Relaxed structures: Cmcm Zr3AlN(010) on P63/mcm Hf5Ge3(10-10)

3 cells of Zr3AlN(010) on 2 of Hf5Ge3(10-10), with [100] along [1-213]; the film is strained by +0.8% and −4.5% in the plane and +1.9% along its normal. The learned potential PET-MAD placed the film on the substrate, for up to three pairs of terminations. DFT then relaxed up to 6 Å on each side of the interface, with the rest of the substrate held and the rest of the film rigid, and the same atoms of each slab alone.

The interface (12 Al, 24 Ge, 40 Hf, 12 N and 36 Zr atoms), relaxed in r2SCAN+rVV10:
124
Lattice="5.5015 7.9289 0 -5.5015 7.9289 0 0 0 38.4" pbc="T T F"
Ge -4.128 6.998 7.029
Ge 1.373 6.998 7.029
Ge -1.372 8.86 7.033
Ge 4.13 8.86 7.033
Hf -1.379 6.084 7.124
Hf 4.123 6.084 7.124
Hf -4.126 9.773 7.127
Hf 1.376 9.773 7.127
Hf -1.376 2.986 8.726
Hf 1.376 4.941 8.725
Hf -1.376 10.915 8.726
Hf 1.376 12.87 8.725
Hf -0.001 0 9.342
Hf -2.752 7.93 9.341
Hf -0.001 7.929 9.342
Hf 2.75 7.929 9.341
Ge 1.378 2.422 9.736
Ge -1.373 5.506 9.734
Ge 1.378 10.351 9.736
Ge -1.373 13.435 9.734
Ge -4.125 6.382 11.246
Ge 1.376 6.382 11.246
Ge -1.375 9.475 11.249
Ge 4.126 9.475 11.249
Hf -2.752 3.966 11.64
Hf -0.001 3.964 11.641
Hf 2.75 3.966 11.64
Hf -0.001 11.893 11.641
Hf -1.375 6.928 12.199
Hf 4.126 6.928 12.199
Hf -4.126 8.93 12.199
Hf 1.375 8.93 12.199
Hf -1.375 2.001 13.932
Ge 1.375 3.087 13.932
Ge -1.375 4.842 13.932
Hf 1.375 5.928 13.932
Hf -1.375 9.93 13.932
Ge 1.375 11.016 13.932
Ge -1.375 12.771 13.932
Hf 1.375 13.857 13.932
Hf -1.345 6.92 15.67
Hf 4.141 6.926 15.681
Hf -4.155 8.941 15.672
Hf 1.363 8.935 15.684
Hf -2.741 3.966 16.178
Hf 2.744 3.965 16.177
Hf 0.002 11.894 16.226
Hf 0.001 3.965 16.277
Ge -4.067 6.401 16.577
Ge 1.442 6.388 16.607
Ge -1.432 9.46 16.577
Ge 4.063 9.472 16.607
Ge 1.481 2.447 18.182
Ge -1.477 5.485 18.18
Ge 1.476 10.383 18.174
Ge -1.472 13.409 18.17
Hf -0.006 0.029 18.383
Hf 0.01 7.902 18.382
Hf -2.747 7.932 18.806
Hf 2.752 7.929 18.796
Hf -1.208 10.788 18.987
Hf 1.215 13.008 18.989
Hf -1.325 2.907 19.08
Hf 1.329 5.026 19.08
Zr -2.067 5.492 21.024
Zr -3.417 10.384 21.027
Zr 1.522 10.79 21.022
Zr -1.506 13.017 21.018
Zr -4.947 7.561 21.171
Zr -0.537 8.315 21.171
Zr 2.761 7.94 22.036
Zr -0.907 2.647 22.127
Zr 0.926 5.304 22.126
N -2.747 3.976 22.58
N -0.932 6.634 22.578
N -4.552 9.244 22.579
N 0.924 9.263 22.552
N -2.736 11.902 22.579
N -0.905 14.543 22.551
Zr -0.919 10.617 23.078
Zr 0.937 13.189 23.078
Zr -2.742 7.939 23.166
Zr 3.385 5.516 24.049
Zr 1.548 2.865 24.067
Zr -1.529 5.085 24.067
Zr 0.319 7.723 24.061
Zr 5.201 8.154 24.062
Zr 2.135 10.362 24.05
Al 0.01 11.903 25.449
Al -3.678 6.594 25.461
Al -1.804 9.283 25.461
Al -0.912 2.652 25.551
Al 0.931 5.298 25.551
Al 2.76 7.939 25.556
Zr -1.198 6.824 26.926
Zr -4.285 9.054 26.923
Zr 0.635 9.467 26.926
Zr -2.451 11.697 26.923
Zr 2.469 12.11 26.926
Zr -0.617 14.34 26.923
Zr 0.012 3.974 27.93
Zr 1.845 6.617 27.93
Zr 3.679 9.26 27.93
N 0.009 0.016 28.419
N 1.842 2.659 28.419
N -1.824 5.288 28.422
N 3.676 5.302 28.419
N 0.01 7.931 28.422
N 1.844 10.574 28.422
Zr -3.659 6.617 28.872
Zr -1.825 9.26 28.872
Zr 0.009 11.903 28.872
Zr 0.624 1.557 29.914
Zr -2.438 3.749 29.917
Zr 2.458 4.2 29.914
Zr -0.605 6.392 29.917
Zr 4.292 6.843 29.914
Zr 1.229 9.035 29.917
Al -2.747 7.937 31.191
Al -0.913 10.58 31.191
Al 0.921 13.223 31.191
Al 0.009 3.974 31.379
Al 1.843 6.617 31.379
Al 3.677 9.26 31.379

The strained slab of Cmcm Zr3AlN(010) alone (12 Al, 12 N and 36 Zr atoms), relaxed in r2SCAN+rVV10:
60
Lattice="5.5015 7.9289 0 -5.5015 7.9289 0 0 0 24" pbc="T T F"
Zr -2.268 5.617 6.902
Zr -5.034 7.628 6.901
Zr -0.434 8.26 6.902
Zr -3.2 10.271 6.901
Zr 1.4 10.903 6.902
Zr -1.366 12.914 6.901
Zr -0.9 2.658 7.73
Zr 0.934 5.301 7.73
Zr 2.768 7.944 7.73
N -2.763 3.995 8.278
N -0.929 6.638 8.278
N -4.538 9.25 8.277
N 0.905 9.281 8.278
N -2.704 11.893 8.277
N -0.87 14.536 8.277
Zr -2.734 7.944 8.905
Zr -0.9 10.587 8.905
Zr 0.934 13.23 8.905
Zr 1.519 2.899 9.767
Zr -1.484 5.06 9.767
Zr 3.353 5.542 9.767
Zr 0.35 7.703 9.767
Zr 5.187 8.185 9.767
Zr 2.183 10.346 9.767
Al -3.65 6.622 11.216
Al -1.816 9.264 11.216
Al 0.018 11.908 11.216
Al -0.899 2.658 11.289
Al 0.934 5.301 11.289
Al 2.768 7.944 11.289
Zr -4.277 9.058 12.65
Zr -2.443 11.701 12.65
Zr -0.609 14.344 12.65
Zr -1.19 6.828 12.653
Zr 0.644 9.471 12.653
Zr 2.478 12.114 12.653
Zr 0.02 3.979 13.657
Zr 1.854 6.622 13.657
Zr 3.688 9.265 13.657
N -1.815 5.293 14.149
N -5.485 7.949 14.146
N 0.018 7.936 14.149
N -3.651 10.592 14.146
N 1.852 10.579 14.149
N -1.817 13.235 14.146
Zr -3.65 6.622 14.599
Zr -1.816 9.265 14.599
Zr 0.017 11.908 14.599
Zr 0.633 1.562 15.641
Zr -2.43 3.753 15.644
Zr 2.466 4.205 15.641
Zr -0.596 6.396 15.644
Zr 4.3 6.848 15.641
Zr 1.238 9.039 15.644
Al -2.739 7.941 16.919
Al -0.905 10.585 16.919
Al 0.929 13.227 16.919
Al 0.018 3.979 17.106
Al 1.851 6.622 17.106
Al 3.685 9.265 17.106

The interface (12 Al, 24 Ge, 40 Hf, 12 N and 36 Zr atoms), relaxed in r2SCAN+rVV10:
124
Lattice="5.5015 7.9289 0 -5.5015 7.9289 0 0 0 38.4" pbc="T T F"
Ge 1.372 2.413 7.32
Ge -1.379 5.519 7.323
Ge 1.372 10.342 7.32
Ge -1.378 13.448 7.323
Hf -2.753 7.936 7.743
Hf -0.004 7.928 7.742
Hf 2.749 7.936 7.743
Hf 5.498 7.928 7.742
Hf -1.378 2.96 8.246
Hf 1.369 4.976 8.235
Hf -1.378 10.889 8.246
Hf 1.369 12.904 8.235
Ge -4.126 7.018 10.026
Ge 1.376 7.018 10.026
Ge -1.376 8.84 10.03
Ge 4.126 8.84 10.03
Hf 1.376 1.995 10.052
Hf -1.377 5.937 10.053
Hf 1.376 9.924 10.052
Hf -1.377 13.866 10.053
Hf -1.375 2.974 11.773
Hf 1.375 4.958 11.774
Hf -1.375 10.903 11.773
Hf 1.375 12.886 11.774
Hf 0 0 12.335
Hf -2.751 7.929 12.335
Hf 0 7.929 12.335
Hf 2.751 7.929 12.335
Ge 1.375 2.421 12.719
Ge -1.375 5.508 12.719
Ge 1.375 10.35 12.719
Ge -1.375 13.437 12.719
Ge -4.126 6.386 14.239
Ge 1.375 6.386 14.239
Ge -1.375 9.472 14.239
Ge 4.126 9.472 14.239
Hf -2.751 3.964 14.623
Hf 0 3.965 14.623
Hf 2.751 3.964 14.623
Hf 0 11.893 14.623
Hf -1.369 6.931 15.18
Hf 4.128 6.936 15.188
Hf -4.128 8.922 15.188
Hf 1.369 8.928 15.18
Ge 1.349 3.081 16.905
Ge -1.345 4.834 16.906
Hf 1.393 5.939 16.926
Hf -4.118 5.962 16.932
Hf -1.391 9.92 16.926
Hf 4.12 9.897 16.932
Ge 1.346 11.025 16.906
Ge -1.347 12.778 16.905
Hf -1.365 6.997 18.527
Hf 1.368 8.862 18.528
Hf 4.155 6.941 18.62
Hf -4.152 8.919 18.621
Hf -2.749 3.965 19.142
Hf 2.752 3.965 19.128
Hf 0.007 3.938 19.247
Hf -0.004 11.922 19.247
Ge 1.506 6.329 19.647
Ge -3.994 6.383 19.644
Ge -1.503 9.531 19.648
Ge 3.998 9.476 19.644
Al 0.002 7.929 20.93
Al -1.416 5.63 21.019
Al 1.418 10.23 21.02
Al 1.511 2.408 21.15
Al -5.499 7.93 21.125
Al -1.506 13.453 21.15
Zr 2.782 7.897 22.13
Zr -2.777 7.964 22.132
Zr -1.124 2.779 22.215
Zr 1.129 13.082 22.216
Zr 1.26 5.048 22.29
Zr -1.255 10.814 22.291
Zr 0.003 7.932 23.636
Zr -1.772 5.343 23.707
Zr 1.777 10.519 23.707
N 0.019 3.951 23.844
N -3.668 6.624 23.808
N 1.87 6.611 23.827
N 3.673 9.238 23.806
N -1.865 9.251 23.829
N -0.014 11.911 23.846
Zr -5.499 7.931 24.185
Zr 1.794 2.611 24.25
Zr -1.789 13.251 24.25
Zr 0.716 5.459 25.345
Zr -2.542 7.772 25.34
Zr 2.547 8.09 25.339
Zr -0.71 10.403 25.346
Zr -1.141 2.8 25.359
Zr 1.147 13.063 25.361
Al -1.829 5.289 26.728
Al 0.004 7.932 26.728
Al -4.582 9.252 26.719
Al 1.838 10.575 26.728
Al -2.748 11.895 26.719
Al -0.915 14.538 26.719
Zr 0.322 3.733 28.228
Zr 2.156 6.376 28.228
Zr -3.991 6.843 28.232
Zr 3.99 9.019 28.228
Zr -2.158 9.486 28.232
Zr -0.324 12.129 28.232
Zr -2.749 3.967 29.024
Zr -0.915 6.61 29.024
Zr 0.918 9.253 29.024
N -0.972 2.676 29.717
N 0.862 5.319 29.717
N -2.7 7.902 29.72
N 2.696 7.962 29.717
N -0.866 10.545 29.72
N 0.968 13.188 29.72
Zr 0.914 1.325 30.229
Zr 2.748 3.968 30.229
Zr 4.582 6.611 30.229
Zr -0.495 4.315 31.102
Zr -3.171 6.268 31.106
Zr 1.339 6.958 31.102
Zr -1.337 8.911 31.106
Zr 3.172 9.601 31.102
Zr 0.496 11.554 31.106

The strained slab of Cmcm Zr3AlN(010) alone (12 Al, 12 N and 36 Zr atoms), relaxed in r2SCAN+rVV10:
60
Lattice="5.5015 7.9289 0 -5.5015 7.9289 0 0 0 24" pbc="T T F"
Al 0.005 7.934 6.73
Al -1.409 5.833 7.032
Al 1.423 10.036 7.032
Al 1.69 2.483 7.125
Al -5.494 7.934 7.147
Al -1.675 13.383 7.125
Zr -0.903 2.622 8.306
Zr 1.164 5.119 8.332
Zr 2.891 7.85 8.347
Zr -2.876 8.018 8.349
Zr -1.149 10.748 8.333
Zr 0.917 13.245 8.307
Zr 0.008 7.934 9.605
Zr -1.819 5.283 9.677
Zr 1.833 10.584 9.677
N 0.025 3.955 9.871
N -3.668 6.612 9.899
N 1.837 6.615 9.876
N -1.823 9.252 9.878
N 3.683 9.255 9.897
N -0.011 11.912 9.873
Zr 1.828 2.633 10.301
Zr -5.494 7.933 10.285
Zr -1.814 13.234 10.3
Zr -1.137 2.818 11.409
Zr 0.686 5.465 11.39
Zr -2.508 7.756 11.407
Zr 2.522 8.112 11.405
Zr -0.671 10.403 11.391
Zr 1.152 13.05 11.41
Al -1.825 5.291 12.776
Al 0.009 7.934 12.776
Al -4.577 9.255 12.767
Al 1.843 10.577 12.776
Al -2.744 11.898 12.767
Al -0.91 14.54 12.767
Zr 0.327 3.735 14.276
Zr 2.161 6.378 14.276
Zr -3.987 6.846 14.28
Zr 3.994 9.021 14.276
Zr -2.153 9.489 14.28
Zr -0.319 12.132 14.28
Zr -2.745 3.97 15.072
Zr -0.911 6.612 15.072
Zr 0.923 9.255 15.072
N -0.967 2.678 15.765
N 0.867 5.321 15.765
N -2.695 7.905 15.768
N 2.7 7.964 15.765
N -0.861 10.548 15.768
N 0.973 13.191 15.768
Zr 0.919 1.327 16.277
Zr 2.753 3.97 16.277
Zr 4.587 6.613 16.277
Zr -0.49 4.318 17.15
Zr 1.343 6.961 17.15
Zr 3.177 9.604 17.15
Zr -3.166 6.27 17.154
Zr -1.333 8.913 17.154
Zr 0.501 11.556 17.154

The interface (12 Al, 24 Ge, 40 Hf, 12 N and 36 Zr atoms), relaxed in r2SCAN+rVV10:
124
Lattice="5.5015 7.9289 0 -5.5015 7.9289 0 0 0 38.4" pbc="T T F"
Ge -4.128 6.998 7.34
Ge 1.373 6.998 7.34
Ge -1.372 8.86 7.344
Ge 4.13 8.86 7.344
Hf -1.379 6.084 7.435
Hf 4.123 6.084 7.435
Hf -4.126 9.773 7.438
Hf 1.376 9.773 7.438
Hf -1.376 2.986 9.036
Hf 1.376 4.941 9.036
Hf -1.376 10.915 9.036
Hf 1.376 12.87 9.036
Hf -0.001 0 9.653
Hf -2.752 7.93 9.652
Hf -0.001 7.929 9.653
Hf 2.75 7.929 9.652
Ge 1.378 2.422 10.046
Ge -1.373 5.506 10.045
Ge 1.378 10.351 10.046
Ge -1.373 13.435 10.045
Ge -4.125 6.382 11.557
Ge 1.376 6.382 11.557
Ge -1.375 9.475 11.56
Ge 4.126 9.475 11.56
Hf -2.752 3.966 11.951
Hf -0.001 3.964 11.952
Hf 2.75 3.966 11.951
Hf -0.001 11.893 11.952
Hf -1.375 6.928 12.509
Hf 4.126 6.928 12.509
Hf -4.126 8.93 12.509
Hf 1.375 8.93 12.509
Hf -1.375 2.001 14.242
Ge 1.375 3.087 14.242
Ge -1.375 4.842 14.242
Hf 1.375 5.928 14.242
Hf -1.375 9.93 14.242
Ge 1.375 11.016 14.242
Ge -1.375 12.771 14.242
Hf 1.375 13.857 14.242
Hf -1.401 6.959 15.906
Hf 4.175 6.962 15.934
Hf -4.161 8.889 15.933
Hf 1.407 8.887 15.898
Hf -2.743 3.959 16.503
Hf -2.746 11.886 16.525
Hf 0.006 3.981 16.569
Hf 0.007 11.861 16.564
Ge 1.51 6.361 16.903
Ge -1.503 9.486 16.895
Ge -4.105 6.38 16.964
Ge 4.117 9.465 16.968
Ge 1.444 2.402 18.383
Ge -1.445 5.495 18.384
Hf 0.01 7.936 18.432
Ge 1.481 10.341 18.376
Ge -1.426 13.441 18.367
Hf -5.491 7.917 18.852
Hf -2.663 7.897 19.168
Hf 2.688 7.925 19.185
Hf 1.222 5.078 19.418
Hf -1.187 10.773 19.392
Hf -1.278 2.923 19.481
Hf 1.314 12.899 19.467
Al 1.134 1.662 20.829
Al -1.087 14.113 20.802
Al -1.677 5.49 20.937
Al 1.688 10.302 20.928
Al 0.079 7.83 21.082
Al -2.737 11.83 21.36
Zr -4.024 6.856 22.21
Zr 4.069 8.924 22.209
Zr 0.23 3.82 22.384
Zr 2.117 6.364 22.444
Zr -1.997 9.361 22.39
Zr -0.195 11.976 22.39
Zr 2.78 11.847 23.201
Zr -0.896 6.591 23.49
Zr 0.975 9.17 23.482
N -0.891 2.571 23.796
N -2.766 7.888 23.823
N 2.845 7.881 23.838
N 0.958 13.198 23.796
N 0.939 5.256 23.925
N -0.867 10.501 23.907
Zr -4.558 9.209 24.342
Zr -2.715 11.839 24.391
Zr -0.869 14.489 24.359
Zr -3.354 6.344 25.291
Zr 3.427 9.424 25.296
Zr 0.345 11.651 25.345
Zr -0.27 4.108 25.35
Zr 1.614 6.763 25.396
Zr -1.541 9.001 25.383
Al -2.713 3.918 26.747
Al -0.879 6.561 26.747
Al -5.466 7.881 26.738
Al 0.955 9.204 26.747
Al -3.632 10.524 26.738
Al -1.798 13.167 26.738
Zr -0.562 2.362 28.247
Zr 1.272 5.005 28.247
Zr 3.106 7.648 28.247
Zr -3.041 8.116 28.25
Zr -1.207 10.758 28.25
Zr 0.627 13.402 28.25
Zr -1.799 5.239 29.042
Zr 0.035 7.882 29.042
Zr 1.869 10.525 29.042
N -0.022 3.948 29.735
N -3.583 6.532 29.738
N 1.812 6.591 29.735
N -1.749 9.175 29.738
N 3.646 9.234 29.735
N 0.084 11.818 29.738
Zr -5.471 7.883 30.248
Zr -3.637 10.526 30.248
Zr -1.803 13.169 30.248
Zr -1.379 2.945 31.12
Zr 0.455 5.588 31.12
Zr -2.221 7.54 31.124
Zr 2.289 8.231 31.12
Zr -0.387 10.183 31.124
Zr 1.447 12.826 31.124
